Relaxed surfaces of ZnGa2S4 (P-42m)

Miller indices refer to the conventional cell with roughly a = 5.2 Å, c = 5.4 Å. A slab's termination, or an adsorbate's site, needn't be the most stable one. Unless it was free, the lattice is the bulk crystal's, which may come from another functional.

A (101) slab (16 Ga, 32 S and 8 Zn atoms), relaxed in r2SCAN:
56
Lattice="5.1909 0 0 0 14.9614 0 0 0 28.9467" pbc="T T F"
S 1.459 0.361 6.927
S 1.283 11.426 6.955
Ga 2.192 13.369 7.454
S 4.274 5.859 8.132
Zn 0.027 0.332 8.669
S 3.811 2.26 8.76
S 3.804 9.579 8.77
Ga 5.181 11.445 8.768
S 3.9 13.351 8.949
Ga 4.985 4.133 9.189
Zn 4.997 7.66 9.186
S 1.314 0.302 10.72
Ga 2.592 2.166 10.711
S 1.439 4.184 10.721
Ga 2.595 9.723 10.714
S 1.329 11.602 10.677
S 1.407 7.74 10.8
S 3.871 6.051 12.541
S 3.835 13.537 12.54
Ga 0.013 0.417 12.583
S 3.852 2.273 12.636
Zn 0.046 4.154 12.634
Ga 0.03 7.907 12.639
Zn 0.008 11.641 12.578
S 3.844 9.737 12.651
S 1.386 0.556 14.426
S 1.386 4.154 14.521
Ga 2.615 6.09 14.476
S 1.382 8.026 14.471
S 1.382 11.645 14.475
Ga 2.615 13.581 14.471
Zn 0.046 0.555 16.312
S 3.852 2.436 16.31
S 3.844 9.934 16.295
Ga 0.03 11.764 16.308
Ga 0.013 4.292 16.364
S 3.835 6.133 16.407
Zn 0.008 8.03 16.369
S 3.871 13.62 16.406
S 1.407 11.93 18.147
S 1.439 0.525 18.226
Ga 2.592 2.544 18.236
S 1.314 4.407 18.227
Ga 2.595 9.948 18.232
S 1.329 8.068 18.27
Ga 4.985 0.577 19.757
Zn 4.997 12.011 19.761
S 3.9 6.32 19.998
S 3.811 2.449 20.186
Ga 5.181 8.225 20.179
S 3.804 10.091 20.177
Zn 0.027 4.377 20.278
S 4.274 13.811 20.814
Ga 2.192 6.302 21.493
S 1.459 4.349 22.02
S 1.283 8.245 21.992

A (101) slab (8 Ga, 16 S and 4 Zn atoms), relaxed in r2SCAN with the first 14 atoms held:
28
Lattice="5.1909 0 0 0 7.4807 0 0 0 27.1128" pbc="T T F"
S 3.83 2.172 10.708
Zn 0 0.277 10.771
Ga 0 4.017 10.771
S 3.83 5.862 10.833
Ga 2.595 2.216 12.639
S 1.361 4.148 12.612
S 1.361 0.284 12.667
S 3.83 6.051 14.446
Ga 0 0.415 14.508
Zn 0 4.156 14.508
S 3.83 2.26 14.571
S 1.361 0.546 16.349
S 1.361 4.163 16.405
Ga 2.595 6.095 16.377
S 4.139 2 6.305
S 3.762 5.797 6.931
Zn 4.916 3.809 7.317
Ga 4.855 0.277 7.396
S 1.391 0.315 8.829
S 1.355 3.871 8.887
Ga 2.554 5.813 8.939
S 3.914 2.426 18.101
Ga 5.183 4.329 18.314
S 3.81 6.142 18.302
Zn 0.038 0.502 18.408
Ga 2.22 2.422 19.611
S 1.287 4.341 20.127
S 1.439 0.497 20.178

A (001) slab (12 Ga, 24 S and 6 Zn atoms), relaxed in r2SCAN:
42
Lattice="7.341 0 0 0 7.341 0 0 0 30.0999" pbc="T T F"
Zn 0 0 8.034
S 1.849 3.67 8.214
S 5.492 3.67 8.214
S 2.103 0 8.283
S 5.238 0 8.283
Ga 1.895 1.978 9.648
Ga 5.446 1.978 9.648
Ga 1.895 5.363 9.648
Ga 5.446 5.363 9.648
S 0 1.875 10.963
S 0 5.466 10.963
S 3.67 1.747 11.073
S 3.67 5.594 11.073
Zn 0 0 12.343
Zn 3.67 3.67 12.389
S 1.918 0 13.68
S 5.423 0 13.68
S 1.734 3.67 13.676
S 5.606 3.67 13.676
Ga 1.833 1.837 15.05
Ga 5.508 1.837 15.05
Ga 1.833 5.504 15.05
Ga 5.508 5.504 15.05
S 3.67 1.753 16.42
S 0 1.936 16.424
S 0 5.405 16.424
S 3.67 5.588 16.42
Zn 0 0 17.711
Zn 3.67 3.67 17.757
S 1.923 0 19.027
S 5.418 0 19.027
S 1.796 3.67 19.137
S 5.545 3.67 19.137
Ga 1.693 1.776 20.452
Ga 5.648 1.776 20.452
Ga 1.693 5.565 20.452
Ga 5.648 5.565 20.452
S 3.67 1.568 21.817
S 3.67 5.773 21.817
S 0 1.821 21.886
S 0 5.52 21.886
Zn 3.67 3.67 22.066

A (112) slab (10 Ga, 20 S and 5 Zn atoms), relaxed in r2SCAN with the first 11 atoms held:
35
Lattice="7.341 0 0 0 9.1053 0 0 0 24.8176" pbc="T T F"
Ga 1.835 3.3 11.313
Ga 5.506 3.3 11.313
S 1.924 5.592 11.333
S 5.417 5.592 11.333
S 0 8.707 12.326
Zn 0 6.373 12.399
S 3.67 8.563 12.431
Ga 1.835 0.341 13.484
Ga 5.506 0.341 13.484
S 1.746 2.632 13.505
S 5.595 2.632 13.505
S 0.009 1.677 6.735
Zn -0.001 3.523 7.839
S 7.337 5.735 7.891
S 3.665 5.462 7.983
Ga 7.34 0.523 8.607
S 5.413 8.535 9.018
Ga 1.911 6.249 9.108
Ga 5.42 6.251 9.105
S 1.916 8.533 9.051
S 7.337 2.542 10.134
S 3.671 2.602 10.115
Zn 3.677 0.315 10.269
S 7.318 5.537 14.589
S 3.586 5.695 14.557
Zn 3.689 3.305 14.743
Ga 5.483 6.625 15.171
S 1.956 8.773 15.673
S 5.45 8.783 15.71
Ga 1.764 6.495 15.803
Zn 0.124 0.708 16.508
S 3.536 2.622 16.852
Ga 1.651 3.57 17.368
S 7.083 2.533 17.615
S 1.544 5.77 17.855

A (110) slab (16 Ga, 32 S and 8 Zn atoms), relaxed in r2SCAN:
56
Lattice="5.3866 0 0 0 14.682 0 0 0 28.622" pbc="T T F"
S 4.129 2.033 6.949
S 4.129 12.649 6.949
Zn 4.961 0 7.307
S 1.802 7.341 8.095
Ga 2.749 1.834 8.621
S 1.306 3.741 8.623
S 1.306 10.941 8.623
Ga 2.749 12.848 8.621
S 1.379 0 8.816
Ga 2.495 5.538 9.145
Ga 2.495 9.144 9.145
S 4.023 1.757 10.609
Zn 0.002 3.593 10.576
Zn 0.002 11.089 10.576
S 4.023 12.925 10.609
S 4.109 5.61 10.681
S 4.109 9.072 10.681
S 1.35 7.341 12.348
S 1.314 0 12.4
Ga 2.698 1.83 12.434
Ga 2.698 12.852 12.434
S 1.32 3.676 12.529
Ga 2.711 5.489 12.53
Ga 2.711 9.193 12.53
S 1.32 11.006 12.529
Zn 0.008 0 14.322
S 4.076 1.928 14.286
S 4.076 5.413 14.336
Zn 0.008 7.341 14.3
S 4.076 9.269 14.336
S 4.076 12.754 14.286
Ga 2.711 1.852 16.092
S 1.32 3.665 16.093
S 1.32 11.017 16.093
Ga 2.711 12.83 16.092
Ga 2.698 5.511 16.188
S 1.314 7.341 16.222
Ga 2.698 9.171 16.188
S 1.35 0 16.273
S 4.109 1.731 17.941
S 4.109 12.951 17.941
Zn 0.002 3.748 18.046
S 4.023 5.584 18.013
S 4.023 9.098 18.013
Zn 0.002 10.934 18.046
Ga 2.495 1.803 19.477
Ga 2.495 12.879 19.477
S 1.379 7.341 19.806
S 1.306 3.6 19.999
Ga 2.749 5.507 20.001
Ga 2.749 9.175 20.001
S 1.306 11.082 19.999
S 1.802 0 20.527
Zn 4.961 7.341 21.315
S 4.129 5.308 21.673
S 4.129 9.374 21.673
